Relaxed structures from a DFT study of the gas-phase protolysis MoO2Br2 + CH3CH(CH3)OH → MoO2(CH3CH(CH3)O)Br + HBr

They can include metastable forms and fragments. Learned potentials proposed many of the starting structures.

A free molecule (1 Br, 3 C, 7 H, 1 Mo and 3 O atoms, singlet), relaxed in ωB97X-D3(BJ):
15
pbc="F F F"
Mo 0.252 1.847 1.14
Br -1.733 3.198 0.948
C -1.293 -0.593 -0.621
H -1.496 -0.618 0.462
H -1.607 -1.559 -1.045
H -1.903 0.2 -1.079
C 0.186 -0.358 -0.887
H 0.373 -0.343 -1.974
C 1.094 -1.379 -0.221
H 0.937 -1.382 0.87
H 0.873 -2.387 -0.604
H 2.151 -1.152 -0.427
O 0.559 0.967 -0.442
O 0.041 0.753 2.383
O 1.566 2.806 1.498

The reactants' complex (2 Br, 3 C, 8 H, 1 Mo and 3 O atoms, singlet), relaxed in ωB97X-D3(BJ):
17
pbc="F F F"
Mo 1.502 2.133 0.359
Br -0.343 3.541 -0.439
Br 2.989 0.656 -0.875
O 2.574 3.368 0.634
O 1.194 1.511 1.865
C -0.505 -1.675 -1.24
H -0.527 -2.732 -0.933
H -1.499 -1.417 -1.643
H 0.241 -1.556 -2.039
C -0.158 -0.79 -0.055
H 0.852 -1.032 0.305
C -1.152 -0.871 1.093
H -0.859 -0.194 1.909
H -1.19 -1.897 1.489
H -2.167 -0.603 0.753
O -0.04 0.587 -0.509
H -0.913 0.969 -0.675
